Relaxed structures from a DFT study of the coherent interface of Al(111) with Ti-terminated TiN(111)

They can include metastable forms and reference structures, such as a clean host or a free molecule. Learned potentials proposed many of the starting structures, and made any amorphous part.

A periodic cell (Al71N36Ti48), relaxed in r2SCAN with the first 36 atoms held:
155
Lattice="8.4748 4.8929 0 -8.4748 4.8929 0 1.4125 -0.8155 23.5878" pbc="T T T"
Al 0.005 -0.002 1.113
Al -4.232 2.445 1.113
Al -1.408 2.445 1.113
Al 1.417 2.445 1.113
Al 4.242 2.445 1.113
Al -5.645 4.891 1.113
Al -2.82 4.891 1.113
Al 0.005 4.891 1.113
Al 2.83 4.891 1.113
Al 5.655 4.891 1.113
Al -1.408 7.338 1.113
Al 1.417 7.338 1.113
N -1.408 0.814 21.234
N 1.417 0.814 21.234
N -5.645 3.26 21.234
N -2.82 3.26 21.234
N 0.005 3.26 21.234
N 2.83 3.26 21.234
N 5.655 3.26 21.234
N -4.232 5.707 21.234
N -1.408 5.707 21.234
N 1.417 5.707 21.234
N 4.242 5.707 21.234
N 0.005 8.153 21.234
Ti 0.005 -0.002 22.436
Ti -4.232 2.445 22.436
Ti -1.408 2.445 22.436
Ti 1.417 2.445 22.436
Ti 4.242 2.445 22.436
Ti -5.645 4.891 22.436
Ti -2.82 4.891 22.436
Ti 0.005 4.891 22.436
Ti 2.83 4.891 22.436
Ti 5.655 4.891 22.436
Ti -1.408 7.338 22.436
Ti 1.417 7.338 22.436
Al -2.822 1.63 3.458
Al 0.004 1.63 3.456
Al 2.83 1.628 3.458
Al -7.06 4.077 3.457
Al -4.23 4.077 3.457
Al -1.407 4.076 3.456
Al 1.417 4.075 3.456
Al 4.243 4.076 3.456
Al 7.066 4.077 3.456
Al -2.82 6.523 3.456
Al 0.006 6.523 3.458
Al 2.83 6.52 3.457
Al -1.405 0.813 5.747
Al 1.415 0.814 5.749
Al -5.645 3.26 5.743
Al -2.818 3.262 5.749
Al 0.005 3.26 5.75
Al 2.83 3.263 5.747
Al 5.655 3.261 5.75
Al -4.23 5.707 5.749
Al -1.41 5.705 5.747
Al 1.419 5.705 5.749
Al 4.242 5.705 5.749
Al 0.004 8.155 5.749
Al 0.009 -0.004 8.073
Al -4.228 2.442 8.056
Al -1.406 2.441 8.066
Al 1.421 2.447 8.066
Al 4.241 2.447 8.066
Al -5.644 4.895 8.056
Al -2.823 4.888 8.073
Al 0.002 4.892 8.066
Al 2.831 4.895 8.073
Al 5.659 4.892 8.066
Al -1.407 7.334 8.066
Al 1.415 7.335 8.056
Al -2.831 1.636 10.373
Al 0.011 1.627 10.361
Al 2.831 1.615 10.373
Al -7.032 4.061 10.363
Al -4.255 4.061 10.363
Al -1.41 4.071 10.361
Al 1.417 4.08 10.361
Al 4.245 4.08 10.361
Al 7.072 4.071 10.361
Al -2.823 6.521 10.361
Al 0.018 6.528 10.373
Al 2.831 6.549 10.363
Al -1.411 0.816 12.689
Al 1.434 0.779 12.689
Al -2.855 3.264 12.69
Al 0.007 3.259 12.691
Al 2.832 3.253 12.689
Al 5.657 3.259 12.691
Al -4.245 5.673 12.689
Al -1.4 5.709 12.689
Al 1.44 5.735 12.689
Al 4.222 5.735 12.69
Al 0.043 8.157 12.689
Ti 0.011 -0.005 14.945
Ti -1.4 2.444 14.949
Ti 1.417 2.449 14.949
Ti 4.247 2.449 14.949
Ti -2.823 4.888 14.945
Ti 0.004 4.886 14.949
Ti 2.832 4.895 14.945
Ti 5.66 4.886 14.949
Ti -1.411 7.337 14.949
Ti -4.229 2.443 14.976
Ti -5.643 4.893 14.975
Ti 1.417 7.336 14.975
N -2.826 1.633 16.147
N 2.831 1.62 16.146
N 0.014 6.526 16.146
N 0.006 1.628 16.153
N -7.059 4.077 16.158
N -4.229 4.077 16.158
N -1.407 4.076 16.153
N 1.42 4.075 16.153
N 4.243 4.075 16.153
N 7.069 4.076 16.153
N -2.818 6.521 16.153
N 2.831 6.519 16.158
Ti -1.41 0.815 17.396
Ti 1.416 0.812 17.4
Ti -5.644 3.26 17.402
Ti -2.819 3.262 17.399
Ti 0.006 3.26 17.396
Ti 2.831 3.256 17.396
Ti 5.655 3.26 17.396
Ti -4.23 5.706 17.399
Ti -1.404 5.708 17.396
Ti 1.42 5.705 17.399
Ti 4.241 5.705 17.399
Ti 0.005 8.155 17.4
N 0.004 -0.001 18.696
N -4.231 2.444 18.696
N -1.406 2.445 18.695
N 1.418 2.445 18.694
N 4.243 2.445 18.695
N -5.644 4.892 18.696
N -2.818 4.892 18.696
N 0.005 4.89 18.695
N 2.831 4.889 18.696
N 5.656 4.89 18.695
N -1.408 7.337 18.694
N 1.417 7.337 18.696
Ti -2.819 1.629 19.991
Ti 0.006 1.629 19.989
Ti 2.83 1.63 19.991
Ti -7.057 4.076 19.991
Ti -4.232 4.076 19.991
Ti -1.407 4.075 19.989
Ti 1.417 4.076 19.989
Ti 4.243 4.076 19.989
Ti 7.068 4.075 19.989
Ti -2.82 6.522 19.989
Ti 0.005 6.522 19.991
Ti 2.83 6.522 19.991

A periodic cell (Al73N36Ti48), relaxed in r2SCAN with the first 36 atoms held:
157
Lattice="8.4748 4.8929 0 -8.4748 4.8929 0 1.4125 -0.8155 23.5878" pbc="T T T"
Al 0.005 -0.001 1.113
Al -4.232 2.445 1.113
Al -1.407 2.445 1.113
Al 1.418 2.445 1.113
Al 4.243 2.445 1.113
Al -5.645 4.892 1.113
Al -2.82 4.892 1.113
Al 0.005 4.892 1.113
Al 2.83 4.892 1.113
Al 5.655 4.892 1.113
Al -1.407 7.338 1.113
Al 1.418 7.338 1.113
N -1.407 0.814 21.234
N 1.418 0.814 21.234
N -5.645 3.261 21.234
N -2.82 3.261 21.234
N 0.005 3.261 21.234
N 2.83 3.261 21.234
N 5.655 3.261 21.234
N -4.232 5.707 21.234
N -1.407 5.707 21.234
N 1.418 5.707 21.234
N 4.243 5.707 21.234
N 0.005 8.154 21.234
Ti 0.005 -0.001 22.436
Ti -4.232 2.445 22.436
Ti -1.407 2.445 22.436
Ti 1.418 2.445 22.436
Ti 4.243 2.445 22.436
Ti -5.645 4.892 22.436
Ti -2.82 4.892 22.436
Ti 0.005 4.892 22.436
Ti 2.83 4.892 22.436
Ti 5.655 4.892 22.436
Ti -1.407 7.338 22.436
Ti 1.418 7.338 22.436
Al -2.832 1.645 3.425
Al -0.01 1.639 3.421
Al 2.824 1.636 3.413
Al -7.065 4.078 3.413
Al -4.237 4.079 3.433
Al -1.426 4.08 3.425
Al 1.403 4.081 3.419
Al 4.245 4.094 3.411
Al 7.056 4.087 3.419
Al -2.833 6.526 3.429
Al -0.008 6.512 3.411
Al 2.82 6.532 3.429
Al 2.854 3.291 5.632
Al -0.008 8.118 5.632
Al -1.442 0.845 5.677
Al 1.412 0.818 5.658
Al -5.667 3.281 5.694
Al -2.827 3.265 5.72
Al -0.039 3.276 5.677
Al 5.652 3.273 5.69
Al -4.261 5.717 5.694
Al -1.427 5.713 5.695
Al 1.406 5.704 5.69
Al 4.228 5.722 5.695
Al 1.48 2.576 7.8
Al 8.398 4.773 7.8
Al -4.292 2.495 7.961
Al 4.242 2.467 7.985
Al -2.893 4.919 7.961
Al -0.001 4.918 7.99
Al 2.829 4.916 8.011
Al 5.63 4.884 7.99
Al -1.429 7.327 8.011
Al 1.398 7.328 7.985
Al -1.394 2.438 8.119
Al -5.718 4.934 8.058
Al 0.752 1.199 9.784
Al -1.534 4.497 10.194
Al 5.227 6.422 10.194
Al 1.294 3.928 10.327
Al -4.216 4.067 10.318
Al 4.164 4.057 10.33
Al 7.134 4.258 10.327
Al 2.662 6.362 10.332
Al -0.017 6.601 10.33
Al -2.765 6.749 10.332
Al 3.106 1.633 10.418
Al 1.553 8.729 10.418
Al -1.035 2.23 10.938
Al 1.398 0.826 12.665
Al 2.84 3.243 12.706
Al -5.628 3.258 12.715
Al -2.837 3.271 12.672
Al 5.637 3.251 12.699
Al -4.221 5.694 12.715
Al -1.402 5.745 12.708
Al 1.417 5.728 12.699
Al 4.213 5.684 12.708
Al 0.026 8.154 12.706
Al 0.12 3.373 12.839
Al 7.028 5.552 12.839
Ti 0.018 -0.006 14.985
Ti -4.223 2.438 14.953
Ti -1.403 2.443 14.977
Ti 1.428 2.437 14.985
Ti 4.248 2.44 14.975
Ti -5.636 4.887 14.969
Ti -2.809 4.887 14.953
Ti 0.006 4.905 14.984
Ti 2.825 4.884 14.967
Ti 5.644 4.885 14.984
Ti -1.403 7.347 14.967
Ti 1.425 7.336 14.975
N -2.817 1.627 16.174
N 0.008 1.628 16.176
N 2.838 1.623 16.172
N -7.048 4.073 16.172
N -4.225 4.072 16.162
N -1.404 4.075 16.174
N 1.418 4.073 16.177
N 4.237 4.071 16.175
N 7.07 4.078 16.177
N -2.814 6.52 16.166
N 0.007 6.53 16.175
N 2.836 6.519 16.166
Ti -1.404 0.814 17.416
Ti 1.422 0.812 17.414
Ti -5.64 3.259 17.408
Ti -2.819 3.26 17.408
Ti 0.008 3.258 17.416
Ti 2.833 3.257 17.415
Ti 5.657 3.258 17.413
Ti -4.228 5.705 17.408
Ti -1.406 5.708 17.41
Ti 1.421 5.707 17.413
Ti 4.243 5.706 17.41
Ti 0.01 8.153 17.415
N 0.007 -0.001 18.705
N -4.23 2.444 18.702
N -1.407 2.445 18.704
N 1.419 2.444 18.705
N 4.245 2.443 18.703
N -5.641 4.89 18.702
N -2.817 4.89 18.702
N 0.007 4.892 18.703
N 2.831 4.891 18.703
N 5.656 4.891 18.703
N -1.406 7.338 18.703
N 1.421 7.338 18.703
Ti -2.819 1.63 19.995
Ti 0.006 1.63 19.997
Ti 2.831 1.629 19.996
Ti -7.056 4.076 19.996
Ti -4.231 4.076 19.995
Ti -1.407 4.076 19.995
Ti 1.418 4.076 19.996
Ti 4.243 4.076 19.996
Ti 7.068 4.076 19.996
Ti -2.819 6.522 19.995
Ti 0.006 6.523 19.996
Ti 2.831 6.523 19.995

A slab (Al72N36Ti48), relaxed in r2SCAN with the first 36 atoms held:
156
Lattice="8.4748 4.8929 0 -8.4748 4.8929 0 0 0 34.3231" pbc="T T F"
N -1.407 0.814 12.781
N -5.645 3.261 12.781
N -2.82 3.261 12.781
N 0.005 3.261 12.781
N 2.83 3.261 12.781
N -7.057 5.707 12.781
N -4.232 5.707 12.781
N -1.407 5.707 12.781
N 1.418 5.707 12.781
N 4.243 5.707 12.781
N -2.82 8.154 12.781
N 0.005 8.154 12.781
Ti -4.232 2.445 13.982
Ti -1.407 2.445 13.982
Ti 1.418 2.445 13.982
Ti -8.469 4.892 13.982
Ti -5.645 4.892 13.982
Ti -2.82 4.892 13.982
Ti 0.005 4.892 13.982
Ti 2.83 4.892 13.982
Ti 5.655 4.892 13.982
Ti -4.232 7.338 13.982
Ti -1.407 7.338 13.982
Ti 1.418 7.338 13.982
Al -2.82 1.63 16.248
Al 0.005 1.63 16.248
Al -7.057 4.076 16.248
Al -4.232 4.076 16.248
Al -1.407 4.076 16.248
Al 1.418 4.076 16.248
Al 4.243 4.076 16.248
Al -5.645 6.523 16.248
Al -2.82 6.523 16.248
Al 0.005 6.523 16.248
Al 2.83 6.523 16.248
Al -1.407 8.969 16.248
Ti -4.232 2.445 6.522
Ti -1.407 2.445 6.522
Ti 1.418 2.445 6.522
Ti -8.469 4.892 6.522
Ti -5.645 4.892 6.522
Ti -2.82 4.892 6.522
Ti 0.005 4.892 6.522
Ti 2.83 4.892 6.522
Ti 5.655 4.892 6.522
Ti -4.232 7.338 6.522
Ti -1.407 7.338 6.522
Ti 1.418 7.338 6.522
N -2.82 1.63 7.703
N 0.005 1.63 7.703
N -7.057 4.076 7.703
N -4.232 4.076 7.703
N -1.407 4.076 7.703
N 1.418 4.076 7.703
N 4.243 4.076 7.703
N -5.645 6.523 7.703
N -2.82 6.523 7.703
N 0.005 6.523 7.703
N 2.83 6.523 7.703
N -1.407 8.969 7.703
Ti -1.407 0.814 8.945
Ti -5.645 3.261 8.945
Ti -2.82 3.261 8.945
Ti 0.005 3.261 8.945
Ti 2.83 3.261 8.945
Ti -7.057 5.707 8.945
Ti -4.232 5.707 8.945
Ti -1.407 5.707 8.945
Ti 1.418 5.707 8.945
Ti 4.243 5.707 8.945
Ti -2.82 8.154 8.945
Ti 0.005 8.154 8.945
N -4.232 2.445 10.245
N -1.407 2.445 10.245
N 1.418 2.445 10.245
N -8.469 4.892 10.245
N -5.645 4.892 10.245
N -2.82 4.892 10.245
N 0.005 4.892 10.245
N 2.83 4.892 10.245
N 5.655 4.892 10.245
N -4.232 7.338 10.245
N -1.407 7.338 10.245
N 1.418 7.338 10.245
Ti -2.82 1.63 11.539
Ti 0.005 1.63 11.539
Ti -7.057 4.076 11.539
Ti -4.232 4.076 11.539
Ti -1.407 4.076 11.539
Ti 1.418 4.076 11.539
Ti 4.243 4.076 11.539
Ti -5.645 6.523 11.539
Ti -2.82 6.523 11.539
Ti 0.005 6.523 11.539
Ti 2.83 6.523 11.539
Ti -1.407 8.969 11.539
Al -1.407 0.814 18.582
Al -5.645 3.261 18.582
Al -2.82 3.261 18.582
Al 0.005 3.261 18.582
Al 2.83 3.261 18.582
Al -7.057 5.707 18.582
Al -4.232 5.707 18.582
Al -1.407 5.707 18.582
Al 1.418 5.707 18.582
Al 4.243 5.707 18.582
Al -2.82 8.154 18.582
Al 0.005 8.154 18.582
Al -4.232 2.445 20.858
Al -1.407 2.445 20.858
Al 1.418 2.445 20.858
Al -8.469 4.892 20.858
Al -5.645 4.892 20.858
Al -2.82 4.892 20.858
Al 0.005 4.892 20.858
Al 2.83 4.892 20.858
Al 5.655 4.892 20.858
Al -4.232 7.338 20.858
Al -1.407 7.338 20.858
Al 1.418 7.338 20.858
Al -2.82 1.63 23.168
Al 0.005 1.63 23.168
Al -7.057 4.076 23.168
Al -4.232 4.076 23.168
Al -1.407 4.076 23.168
Al 1.418 4.076 23.168
Al 4.243 4.076 23.168
Al -5.645 6.523 23.168
Al -2.82 6.523 23.168
Al 0.005 6.523 23.168
Al 2.83 6.523 23.168
Al -1.407 8.969 23.168
Al -1.407 0.814 25.468
Al -5.645 3.261 25.468
Al -2.82 3.261 25.468
Al 0.005 3.261 25.468
Al 2.83 3.261 25.468
Al -7.057 5.707 25.468
Al -4.232 5.707 25.468
Al -1.407 5.707 25.468
Al 1.418 5.707 25.468
Al 4.243 5.707 25.468
Al -2.82 8.154 25.468
Al 0.005 8.154 25.468
Al -4.232 2.445 27.8
Al -1.407 2.445 27.8
Al 1.418 2.445 27.8
Al -8.469 4.892 27.8
Al -5.645 4.892 27.8
Al -2.82 4.892 27.8
Al 0.005 4.892 27.8
Al 2.83 4.892 27.8
Al 5.655 4.892 27.8
Al -4.232 7.338 27.8
Al -1.407 7.338 27.8
Al 1.418 7.338 27.8

A slab (Al72N36Ti48, net moment 7.9 μB), relaxed in r2SCAN with the first 36 atoms held:
156
Lattice="8.4748 4.8929 0 -8.4748 4.8929 0 0 0 34.3231" pbc="T T F"
N -1.407 0.814 12.781
N -5.644 3.261 12.781
N -2.819 3.261 12.781
N 0.006 3.261 12.781
N 2.831 3.261 12.781
N -7.056 5.707 12.781
N -4.231 5.707 12.781
N -1.407 5.707 12.781
N 1.418 5.707 12.781
N 4.243 5.707 12.781
N -2.819 8.154 12.781
N 0.006 8.154 12.781
Ti -4.231 2.445 13.982
Ti -1.407 2.445 13.982
Ti 1.418 2.445 13.982
Ti -8.469 4.892 13.982
Ti -5.644 4.892 13.982
Ti -2.819 4.892 13.982
Ti 0.006 4.892 13.982
Ti 2.831 4.892 13.982
Ti 5.656 4.892 13.982
Ti -4.231 7.338 13.982
Ti -1.407 7.338 13.982
Ti 1.418 7.338 13.982
Al -2.819 1.63 16.248
Al 0.006 1.63 16.248
Al -7.056 4.076 16.248
Al -4.231 4.076 16.248
Al -1.407 4.076 16.248
Al 1.418 4.076 16.248
Al 4.243 4.076 16.248
Al -5.644 6.523 16.248
Al -2.819 6.523 16.248
Al 0.006 6.523 16.248
Al 2.831 6.523 16.248
Al -1.407 8.969 16.248
Ti -4.231 2.445 6.514
Ti -1.407 2.445 6.514
Ti 1.418 2.445 6.514
Ti -8.469 4.892 6.514
Ti -5.644 4.892 6.514
Ti -2.819 4.892 6.514
Ti 0.006 4.892 6.514
Ti 2.831 4.892 6.514
Ti 5.656 4.892 6.514
Ti -4.231 7.338 6.514
Ti -1.407 7.338 6.514
Ti 1.418 7.338 6.514
N -2.819 1.63 7.701
N 0.006 1.63 7.701
N -7.056 4.076 7.701
N -4.231 4.076 7.701
N -1.407 4.076 7.701
N 1.418 4.076 7.701
N 4.243 4.076 7.701
N -5.644 6.523 7.701
N -2.819 6.523 7.701
N 0.006 6.523 7.701
N 2.831 6.523 7.701
N -1.407 8.969 7.701
Ti -1.407 0.814 8.948
Ti -5.644 3.261 8.948
Ti -2.819 3.261 8.948
Ti 0.006 3.261 8.948
Ti 2.831 3.261 8.948
Ti -7.056 5.707 8.948
Ti -4.231 5.707 8.948
Ti -1.407 5.707 8.948
Ti 1.418 5.707 8.948
Ti 4.243 5.707 8.948
Ti -2.819 8.154 8.948
Ti 0.006 8.154 8.948
N -4.231 2.445 10.242
N -1.407 2.445 10.242
N 1.418 2.445 10.242
N -8.469 4.892 10.242
N -5.644 4.892 10.242
N -2.819 4.892 10.242
N 0.006 4.892 10.242
N 2.831 4.892 10.242
N 5.656 4.892 10.242
N -4.231 7.338 10.242
N -1.407 7.338 10.242
N 1.418 7.338 10.242
Ti -2.819 1.63 11.539
Ti 0.006 1.63 11.539
Ti -7.056 4.076 11.539
Ti -4.231 4.076 11.539
Ti -1.407 4.076 11.539
Ti 1.418 4.076 11.539
Ti 4.243 4.076 11.539
Ti -5.644 6.523 11.539
Ti -2.819 6.523 11.539
Ti 0.006 6.523 11.539
Ti 2.831 6.523 11.539
Ti -1.407 8.969 11.539
Al -1.407 0.814 18.582
Al -5.644 3.261 18.582
Al -2.819 3.261 18.582
Al 0.006 3.261 18.582
Al 2.831 3.261 18.582
Al -7.056 5.707 18.582
Al -4.231 5.707 18.582
Al -1.407 5.707 18.582
Al 1.418 5.707 18.582
Al 4.243 5.707 18.582
Al -2.819 8.154 18.582
Al 0.006 8.154 18.582
Al -4.231 2.445 20.858
Al -1.407 2.445 20.858
Al 1.418 2.445 20.858
Al -8.469 4.892 20.858
Al -5.644 4.892 20.858
Al -2.819 4.892 20.858
Al 0.006 4.892 20.858
Al 2.831 4.892 20.858
Al 5.656 4.892 20.858
Al -4.231 7.338 20.858
Al -1.407 7.338 20.858
Al 1.418 7.338 20.858
Al -2.819 1.63 23.168
Al 0.006 1.63 23.168
Al -7.056 4.076 23.168
Al -4.231 4.076 23.168
Al -1.407 4.076 23.168
Al 1.418 4.076 23.168
Al 4.243 4.076 23.168
Al -5.644 6.523 23.168
Al -2.819 6.523 23.168
Al 0.006 6.523 23.168
Al 2.831 6.523 23.168
Al -1.407 8.969 23.168
Al -1.407 0.814 25.469
Al -5.644 3.261 25.469
Al -2.819 3.261 25.469
Al 0.006 3.261 25.469
Al 2.831 3.261 25.469
Al -7.056 5.707 25.469
Al -4.231 5.707 25.469
Al -1.407 5.707 25.469
Al 1.418 5.707 25.469
Al 4.243 5.707 25.469
Al -2.819 8.154 25.469
Al 0.006 8.154 25.469
Al -4.231 2.445 27.801
Al -1.407 2.445 27.801
Al 1.418 2.445 27.801
Al -8.469 4.892 27.801
Al -5.644 4.892 27.801
Al -2.819 4.892 27.801
Al 0.006 4.892 27.801
Al 2.831 4.892 27.801
Al 5.656 4.892 27.801
Al -4.231 7.338 27.801
Al -1.407 7.338 27.801
Al 1.418 7.338 27.801

A slab (Al72N36Ti48), relaxed in r2SCAN with the first 36 atoms held:
156
Lattice="8.4748 4.8929 0 -8.4748 4.8929 0 0 0 34.2492" pbc="T T F"
N -1.408 0.814 15.046
N -5.645 3.261 15.046
N -2.82 3.261 15.046
N 0.005 3.261 15.046
N 2.83 3.261 15.046
N -7.058 5.707 15.046
N -4.233 5.707 15.046
N -1.408 5.707 15.046
N 1.417 5.707 15.046
N 4.242 5.707 15.046
N -2.82 8.154 15.046
N 0.005 8.154 15.046
Ti -4.233 2.445 16.247
Ti -1.408 2.445 16.247
Ti 1.417 2.445 16.247
Ti -8.47 4.892 16.247
Ti -5.645 4.892 16.247
Ti -2.82 4.892 16.247
Ti 0.005 4.892 16.247
Ti 2.83 4.892 16.247
Ti 5.655 4.892 16.247
Ti -4.233 7.338 16.247
Ti -1.408 7.338 16.247
Ti 1.417 7.338 16.247
Al -2.82 1.63 18.512
Al 0.005 1.63 18.512
Al -7.058 4.076 18.512
Al -4.233 4.076 18.512
Al -1.408 4.076 18.512
Al 1.417 4.076 18.512
Al 4.242 4.076 18.512
Al -5.645 6.523 18.512
Al -2.82 6.523 18.512
Al 0.005 6.523 18.512
Al 2.83 6.523 18.512
Al -1.408 8.969 18.512
Al -1.408 0.814 6.464
Al -5.645 3.261 6.464
Al -2.82 3.261 6.464
Al 0.005 3.261 6.464
Al 2.83 3.261 6.464
Al -7.058 5.707 6.464
Al -4.233 5.707 6.464
Al -1.408 5.707 6.464
Al 1.417 5.707 6.464
Al 4.242 5.707 6.464
Al -2.82 8.154 6.464
Al 0.005 8.154 6.464
Ti -4.233 2.445 8.759
Ti -1.408 2.445 8.759
Ti 1.417 2.445 8.759
Ti -8.47 4.892 8.759
Ti -5.645 4.892 8.759
Ti -2.82 4.892 8.759
Ti 0.005 4.892 8.759
Ti 2.83 4.892 8.759
Ti 5.655 4.892 8.759
Ti -4.233 7.338 8.759
Ti -1.408 7.338 8.759
Ti 1.417 7.338 8.759
N -2.82 1.63 9.967
N 0.005 1.63 9.967
N -7.058 4.076 9.967
N -4.233 4.076 9.967
N -1.408 4.076 9.967
N 1.417 4.076 9.967
N 4.242 4.076 9.967
N -5.645 6.523 9.967
N -2.82 6.523 9.967
N 0.005 6.523 9.967
N 2.83 6.523 9.967
N -1.408 8.969 9.967
Ti -1.408 0.814 11.213
Ti -5.645 3.261 11.213
Ti -2.82 3.261 11.213
Ti 0.005 3.261 11.213
Ti 2.83 3.261 11.213
Ti -7.058 5.707 11.213
Ti -4.233 5.707 11.213
Ti -1.408 5.707 11.213
Ti 1.417 5.707 11.213
Ti 4.242 5.707 11.213
Ti -2.82 8.154 11.213
Ti 0.005 8.154 11.213
N -4.233 2.445 12.501
N -1.408 2.445 12.501
N 1.417 2.445 12.501
N -8.47 4.892 12.501
N -5.645 4.892 12.501
N -2.82 4.892 12.501
N 0.005 4.892 12.501
N 2.83 4.892 12.501
N 5.655 4.892 12.501
N -4.233 7.338 12.501
N -1.408 7.338 12.501
N 1.417 7.338 12.501
Ti -2.82 1.63 13.801
Ti 0.005 1.63 13.801
Ti -7.058 4.076 13.801
Ti -4.233 4.076 13.801
Ti -1.408 4.076 13.801
Ti 1.417 4.076 13.801
Ti 4.242 4.076 13.801
Ti -5.645 6.523 13.801
Ti -2.82 6.523 13.801
Ti 0.005 6.523 13.801
Ti 2.83 6.523 13.801
Ti -1.408 8.969 13.801
Al -1.408 0.814 20.864
Al -5.645 3.261 20.864
Al -2.82 3.261 20.864
Al 0.005 3.261 20.864
Al 2.83 3.261 20.864
Al -7.058 5.707 20.864
Al -4.233 5.707 20.864
Al -1.408 5.707 20.864
Al 1.417 5.707 20.864
Al 4.242 5.707 20.864
Al -2.82 8.154 20.864
Al 0.005 8.154 20.864
Al -4.233 2.445 23.158
Al -1.408 2.445 23.158
Al 1.417 2.445 23.158
Al -8.47 4.892 23.158
Al -5.645 4.892 23.158
Al -2.82 4.892 23.158
Al 0.005 4.892 23.158
Al 2.83 4.892 23.158
Al 5.655 4.892 23.158
Al -4.233 7.338 23.158
Al -1.408 7.338 23.158
Al 1.417 7.338 23.158
Al -2.82 1.63 25.467
Al 0.005 1.63 25.467
Al -7.058 4.076 25.467
Al -4.233 4.076 25.467
Al -1.408 4.076 25.467
Al 1.417 4.076 25.467
Al 4.242 4.076 25.467
Al -5.645 6.523 25.467
Al -2.82 6.523 25.467
Al 0.005 6.523 25.467
Al 2.83 6.523 25.467
Al -1.408 8.969 25.467
Al -1.408 0.814 27.809
Al -5.645 3.261 27.809
Al -2.82 3.261 27.809
Al 0.005 3.261 27.809
Al 2.83 3.261 27.809
Al -7.058 5.707 27.809
Al -4.233 5.707 27.809
Al -1.408 5.707 27.809
Al 1.417 5.707 27.809
Al 4.242 5.707 27.809
Al -2.82 8.154 27.809
Al 0.005 8.154 27.809
